Relaxed crystal structures

Mn2Fe3Al3 (Cm), relaxed in r2SCAN:
{"group": "Cm", "cell": {"a": 8.582, "b": 3.458, "c": 7.881, "beta": 117.03}, "sites": [["Mn", "2a", 0, 0, 0], ["Mn", "2a", 0.2554, 0, 0.8757], ["Fe", "2a", 0.2571, 0, 0.3762], ["Fe", "2a", 0.7523, 0, 0.1362], ["Fe", "2a", 0.7564, 0, 0.6148], ["Al", "2a", 0.011, 0, 0.5036], ["Al", "2a", 0.5039, 0, 0.2468], ["Al", "2a", 0.5045, 0, 0.756]]}
